Relaxed surfaces of Ta2Mn3Ir (P63/mmc)

Miller indices refer to the conventional cell with roughly a = 5.0 Å, c = 8.3 Å. A slab's termination, or an adsorbate's site, needn't be the most stable one. Unless it was free, the lattice is the bulk crystal's, which may come from another functional.

A (0001) slab (8 Ir, 24 Mn and 16 Ta atoms), relaxed in RPBE with the first 24 atoms held:
48
Lattice="4.8832 0 0 0 8.4207 0 0 0 29.9265" pbc="T T F"
Mn 1.218 0.755 6.238
Mn 3.666 0.755 6.238
Mn 2.442 2.749 6.172
Mn 1.224 4.965 6.238
Mn 3.659 4.965 6.238
Mn 0 6.96 6.172
Ta 0 2.845 7.637
Ta 2.442 7.055 7.637
Ir 2.442 4.202 8.3
Ir 0 8.412 8.3
Ta 2.442 1.393 8.834
Ta 0 5.603 8.834
Mn 0 1.511 10.327
Mn 1.169 3.459 10.327
Mn 3.714 3.459 10.327
Mn 2.442 5.722 10.327
Mn 1.272 7.67 10.327
Mn 3.611 7.67 10.327
Ta 2.442 1.388 11.81
Ta 0 5.598 11.81
Ir 0 0 12.391
Ir 2.442 4.21 12.391
Ta 0 2.822 12.972
Ta 2.442 7.033 12.972
Mn 1.276 0.752 14.45
Mn 3.608 0.752 14.45
Mn 2.442 2.692 14.447
Mn 1.166 4.962 14.45
Mn 3.717 4.962 14.45
Mn 0 6.902 14.447
Ta 0 2.828 15.964
Ta 2.442 7.038 15.964
Ir 0 0.001 16.498
Ir 2.442 4.212 16.498
Ta 2.442 1.393 17.091
Ta 0 5.604 17.091
Mn 0 1.491 18.575
Mn 1.205 3.467 18.591
Mn 3.679 3.467 18.591
Mn 2.442 5.702 18.575
Mn 1.237 7.677 18.591
Mn 3.646 7.677 18.591
Ta 2.442 1.361 20.034
Ta 0 5.572 20.034
Ir 0 0.002 20.711
Ir 2.442 4.212 20.711
Ta 0 2.793 20.954
Ta 2.442 7.003 20.954

A (0001) slab with S added as an adsorbate (16 Ir, 48 Mn, 1 S and 32 Ta atoms), relaxed in RPBE with the first 48 atoms held:
97
Lattice="4.8832 8.4207 0 -4.8832 8.4207 0 0 0 29.9265" pbc="T T F"
Ta 0 2.791 6.462
Ta -2.442 7.001 6.462
Ta 2.442 7.001 6.462
Ta 0 11.211 6.462
Ir 0 -0.001 6.708
Ir -2.442 4.209 6.708
Ir 2.442 4.209 6.708
Ir 0 8.42 6.708
Ta 0 5.57 7.386
Ta -2.442 9.78 7.386
Ta 2.442 9.78 7.386
Ta 0 13.99 7.386
Mn 0 1.493 8.842
Mn -1.203 3.464 8.827
Mn 1.203 3.464 8.827
Mn -2.442 5.703 8.842
Mn 2.442 5.703 8.842
Mn -3.645 7.675 8.827
Mn -1.239 7.675 8.827
Mn 1.239 7.675 8.827
Mn 3.645 7.675 8.827
Mn 0 9.914 8.842
Mn -1.203 11.885 8.827
Mn 1.203 11.885 8.827
Ta 0 5.598 10.327
Ta -2.442 9.809 10.327
Ta 2.442 9.809 10.327
Ta 0 14.019 10.327
Ir 0 0 10.908
Ir -2.442 4.21 10.908
Ir 2.442 4.21 10.908
Ir 0 8.421 10.908
Ta 0 2.822 11.49
Ta -2.442 7.033 11.49
Ta 2.442 7.033 11.49
Ta 0 11.243 11.49
Mn -1.169 4.962 12.972
Mn 1.169 4.962 12.972
Mn 0 6.909 12.972
Mn -3.611 9.172 12.972
Mn -1.272 9.172 12.972
Mn 1.272 9.172 12.972
Mn 3.611 9.172 12.972
Mn -2.442 11.12 12.972
Mn 2.442 11.12 12.972
Mn -1.169 13.382 12.972
Mn 1.169 13.382 12.972
Mn 0 15.33 12.972
Ta 0.001 2.826 14.453
Ta -2.442 7.033 14.453
Ta 2.442 7.035 14.451
Ta -0.001 11.246 14.453
Ir 0.001 0.001 15.031
Ir -2.442 4.211 15.031
Ir 2.442 4.213 15.039
Ir -0.001 8.422 15.031
Ta 0.001 5.598 15.63
Ta -2.442 9.809 15.632
Ta 2.442 9.809 15.626
Ta -0.001 14.018 15.63
Mn -0.001 1.51 17.099
Mn -1.182 3.462 17.101
Mn 1.181 3.461 17.107
Mn -2.442 5.72 17.103
Mn 2.442 5.718 17.111
Mn -3.618 7.676 17.103
Mn -1.265 7.676 17.103
Mn 1.264 7.675 17.097
Mn 3.619 7.675 17.097
Mn 0.001 9.931 17.099
Mn -1.181 11.882 17.107
Mn 1.182 11.883 17.101
Ta -0.003 5.599 18.598
Ta -2.442 9.815 18.603
Ta 2.442 9.804 18.6
Ta 0.003 14.02 18.598
Ir 0.009 8.426 19.124
Ir 4.875 8.426 19.124
Ir 2.442 12.617 19.135
Ir 2.442 4.218 19.159
Ta 0.03 2.85 19.803
Ta -2.442 7.036 19.795
Ta 2.442 7.03 19.808
Ta -0.03 11.27 19.803
Mn -1.212 4.938 21.19
Mn -0.002 6.935 21.19
Mn -3.654 9.137 21.179
Mn -1.229 9.137 21.179
Mn 1.208 9.154 21.208
Mn 3.675 9.154 21.208
Mn 2.442 11.145 21.226
Mn 1.212 13.358 21.19
Mn 0.002 15.356 21.19
Mn 1.231 4.978 21.271
Mn -2.442 11.128 21.286
Mn -1.231 13.399 21.271
S -2.442 12.609 22.996

A (0001) slab with S added as an adsorbate (16 Ir, 48 Mn, 1 S and 32 Ta atoms), relaxed in RPBE with the first 48 atoms held:
97
Lattice="4.8832 8.4207 0 -4.8832 8.4207 0 0 0 29.9265" pbc="T T F"
Ta 0 2.791 6.462
Ta -2.442 7.001 6.462
Ta 2.442 7.001 6.462
Ta 0 11.211 6.462
Ir 0 -0.001 6.708
Ir -2.442 4.209 6.708
Ir 2.442 4.209 6.708
Ir 0 8.42 6.708
Ta 0 5.57 7.386
Ta -2.442 9.78 7.386
Ta 2.442 9.78 7.386
Ta 0 13.99 7.386
Mn 0 1.493 8.842
Mn -1.203 3.464 8.827
Mn 1.203 3.464 8.827
Mn -2.442 5.703 8.842
Mn 2.442 5.703 8.842
Mn -3.645 7.675 8.827
Mn -1.239 7.675 8.827
Mn 1.239 7.675 8.827
Mn 3.645 7.675 8.827
Mn 0 9.914 8.842
Mn -1.203 11.885 8.827
Mn 1.203 11.885 8.827
Ta 0 5.598 10.327
Ta -2.442 9.809 10.327
Ta 2.442 9.809 10.327
Ta 0 14.019 10.327
Ir 0 0 10.908
Ir -2.442 4.21 10.908
Ir 2.442 4.21 10.908
Ir 0 8.421 10.908
Ta 0 2.822 11.49
Ta -2.442 7.033 11.49
Ta 2.442 7.033 11.49
Ta 0 11.243 11.49
Mn -1.169 4.962 12.972
Mn 1.169 4.962 12.972
Mn 0 6.909 12.972
Mn -3.611 9.172 12.972
Mn -1.272 9.172 12.972
Mn 1.272 9.172 12.972
Mn 3.611 9.172 12.972
Mn -2.442 11.12 12.972
Mn 2.442 11.12 12.972
Mn -1.169 13.382 12.972
Mn 1.169 13.382 12.972
Mn 0 15.33 12.972
Ta 0 11.249 14.447
Ta 0 2.826 14.458
Ta -2.439 7.031 14.455
Ta 2.439 7.031 14.455
Ir 0 0.001 15.033
Ir -2.438 4.215 15.031
Ir 2.438 4.215 15.031
Ir 0 8.425 15.031
Ta -2.442 9.804 15.628
Ta 2.442 9.804 15.628
Ta 0 14.023 15.634
Ta 0 5.599 15.652
Mn 0 1.518 17.1
Mn -1.184 3.478 17.117
Mn 1.184 3.478 17.117
Mn -2.451 5.714 17.12
Mn 2.451 5.714 17.12
Mn -3.624 7.679 17.106
Mn -1.268 7.67 17.097
Mn 1.268 7.67 17.097
Mn 3.624 7.679 17.106
Mn 0 9.919 17.104
Mn -1.179 11.869 17.073
Mn 1.179 11.869 17.073
Ta 0 5.597 18.636
Ta -2.441 9.806 18.599
Ta 2.441 9.806 18.599
Ta 0 14.042 18.602
Ir 0 0.01 19.135
Ir 0 8.391 19.141
Ir -2.417 12.618 19.146
Ir 2.417 12.618 19.146
Ta 0 2.836 19.796
Ta -2.401 7.035 19.813
Ta 2.401 7.035 19.813
Ta 0 11.301 19.758
Mn -1.209 9.264 21.13
Mn 1.209 9.264 21.13
Mn -1.187 4.957 21.162
Mn 1.187 4.957 21.162
Mn -3.65 9.113 21.24
Mn 3.65 9.113 21.24
Mn 0 15.353 21.168
Mn -2.505 11.172 21.283
Mn 2.505 11.172 21.283
Mn -1.251 13.386 21.279
Mn 1.251 13.386 21.279
Mn 0 7.034 21.378
S 0 5.454 23.016

A (0001) slab with S added as an adsorbate (16 Ir, 48 Mn, 1 S and 32 Ta atoms, net moment 3.8 μB), relaxed in RPBE with the first 48 atoms held:
97
Lattice="4.8832 8.4207 0 -4.8832 8.4207 0 0 0 29.9265" pbc="T T F"
Mn -1.224 4.965 6.238
Mn 1.224 4.965 6.238
Mn 0 6.96 6.172
Mn -3.666 9.176 6.238
Mn -1.218 9.176 6.238
Mn 1.218 9.176 6.238
Mn 3.666 9.176 6.238
Mn -2.442 11.17 6.172
Mn 2.442 11.17 6.172
Mn -1.224 13.386 6.238
Mn 1.224 13.386 6.238
Mn 0 15.38 6.172
Ta 0 2.845 7.637
Ta -2.442 7.055 7.637
Ta 2.442 7.055 7.637
Ta 0 11.265 7.637
Ir 0 8.412 8.3
Ir -2.442 12.623 8.3
Ir 2.442 12.623 8.3
Ir 0 16.833 8.3
Ta 0 5.603 8.834
Ta -2.442 9.814 8.834
Ta 2.442 9.814 8.834
Ta 0 14.024 8.834
Mn 0 1.511 10.327
Mn -1.169 3.459 10.327
Mn 1.169 3.459 10.327
Mn -2.442 5.722 10.327
Mn 2.442 5.722 10.327
Mn -3.611 7.67 10.327
Mn -1.272 7.67 10.327
Mn 1.272 7.67 10.327
Mn 3.611 7.67 10.327
Mn 0 9.932 10.327
Mn -1.169 11.88 10.327
Mn 1.169 11.88 10.327
Ta 0 5.598 11.81
Ta -2.442 9.809 11.81
Ta 2.442 9.809 11.81
Ta 0 14.019 11.81
Ir 0 0 12.391
Ir -2.442 4.21 12.391
Ir 2.442 4.21 12.391
Ir 0 8.421 12.391
Ta 0 2.822 12.972
Ta -2.442 7.033 12.972
Ta 2.442 7.033 12.972
Ta 0 11.243 12.972
Mn -1.164 4.959 14.445
Mn 1.164 4.959 14.445
Mn 0 6.903 14.443
Mn -3.605 9.169 14.447
Mn 3.605 9.169 14.447
Mn -2.445 11.109 14.444
Mn 2.445 11.11 14.445
Mn -1.166 13.387 14.446
Mn 1.166 13.387 14.445
Mn 0 15.311 14.441
Mn -1.269 9.168 14.456
Mn 1.27 9.169 14.456
Ta 0 11.245 15.949
Ta 0 2.818 15.994
Ta -2.443 7.034 15.971
Ta 2.443 7.034 15.971
Ir -0.001 0.001 16.487
Ir -2.44 4.215 16.489
Ir 2.439 4.214 16.489
Ir 0 8.409 16.512
Ta -0.001 5.626 17.091
Ta -2.446 9.813 17.08
Ta 2.445 9.813 17.08
Ta 0 14.021 17.091
Mn 0 9.955 18.516
Mn -0.001 1.423 18.586
Mn -1.189 3.493 18.572
Mn 1.186 3.494 18.573
Mn -2.431 5.694 18.573
Mn 2.431 5.693 18.573
Mn -3.645 7.667 18.594
Mn -1.236 7.692 18.645
Mn 1.237 7.69 18.646
Mn 3.645 7.666 18.595
Mn -1.203 11.899 18.576
Mn 1.202 11.9 18.575
Ta -0.001 5.586 20.046
Ta -2.453 9.774 20.006
Ta 2.454 9.774 20.006
Ta -0.001 14.05 20.041
Ir -2.409 12.609 20.682
Ir 2.409 12.609 20.683
Ir 0 16.762 20.734
Ir -0.001 8.673 20.753
Ta 0.001 2.76 20.88
Ta -2.38 7.008 21.016
Ta 2.377 7.008 21.017
Ta 0 11.266 20.955
S 0.006 6.82 22.265

A (0001) slab (16 Ir, 48 Mn and 32 Ta atoms), relaxed in RPBE with the first 48 atoms held:
96
Lattice="4.8832 8.4207 0 -4.8832 8.4207 0 0 0 29.9265" pbc="T T F"
Mn -1.224 4.965 6.238
Mn 1.224 4.965 6.238
Mn 0 6.96 6.172
Mn -3.666 9.176 6.238
Mn -1.218 9.176 6.238
Mn 1.218 9.176 6.238
Mn 3.666 9.176 6.238
Mn -2.442 11.17 6.172
Mn 2.442 11.17 6.172
Mn -1.224 13.386 6.238
Mn 1.224 13.386 6.238
Mn 0 15.38 6.172
Ta 0 2.845 7.637
Ta -2.442 7.055 7.637
Ta 2.442 7.055 7.637
Ta 0 11.265 7.637
Ir 0 8.412 8.3
Ir -2.442 12.623 8.3
Ir 2.442 12.623 8.3
Ir 0 16.833 8.3
Ta 0 5.603 8.834
Ta -2.442 9.814 8.834
Ta 2.442 9.814 8.834
Ta 0 14.024 8.834
Mn 0 1.511 10.327
Mn -1.169 3.459 10.327
Mn 1.169 3.459 10.327
Mn -2.442 5.722 10.327
Mn 2.442 5.722 10.327
Mn -3.611 7.67 10.327
Mn -1.272 7.67 10.327
Mn 1.272 7.67 10.327
Mn 3.611 7.67 10.327
Mn 0 9.932 10.327
Mn -1.169 11.88 10.327
Mn 1.169 11.88 10.327
Ta 0 5.598 11.81
Ta -2.442 9.809 11.81
Ta 2.442 9.809 11.81
Ta 0 14.019 11.81
Ir 0 0 12.391
Ir -2.442 4.21 12.391
Ir 2.442 4.21 12.391
Ir 0 8.421 12.391
Ta 0 2.822 12.972
Ta -2.442 7.033 12.972
Ta 2.442 7.033 12.972
Ta 0 11.243 12.972
Mn -1.163 4.96 14.449
Mn 1.165 4.959 14.45
Mn 0 6.899 14.445
Mn -3.605 9.171 14.449
Mn -1.276 9.17 14.45
Mn 1.278 9.171 14.449
Mn 3.607 9.17 14.45
Mn -2.441 11.11 14.445
Mn 2.441 11.11 14.445
Mn -1.164 13.382 14.449
Mn 1.166 13.381 14.449
Mn 0 15.32 14.445
Ta 0 2.824 15.962
Ta -2.441 7.034 15.962
Ta 2.442 7.034 15.962
Ta 0 11.245 15.962
Ir -2.441 4.209 16.497
Ir -4.883 8.419 16.498
Ir 0.001 8.42 16.497
Ir -2.441 12.63 16.497
Ta 0.001 5.601 17.09
Ta -2.441 9.811 17.09
Ta 2.442 9.811 17.09
Ta 0.001 14.022 17.09
Mn 0.001 1.492 18.574
Mn -1.204 3.465 18.589
Mn 1.204 3.465 18.588
Mn -2.443 5.7 18.574
Mn 2.444 5.7 18.574
Mn -3.646 7.675 18.59
Mn -1.238 7.675 18.589
Mn 1.238 7.675 18.589
Mn 3.646 7.675 18.589
Mn 0.001 9.91 18.574
Mn -1.204 11.884 18.589
Mn 1.204 11.885 18.589
Ta 0 5.568 20.03
Ta -2.441 9.78 20.031
Ta 2.442 9.78 20.031
Ta 0 13.992 20.032
Ir 0 0 20.709
Ir -2.442 4.21 20.709
Ir 2.442 4.21 20.709
Ir 0 8.42 20.709
Ta 0 2.788 20.954
Ta -2.439 7.001 20.955
Ta 2.44 7.001 20.955
Ta 0.001 11.212 20.954
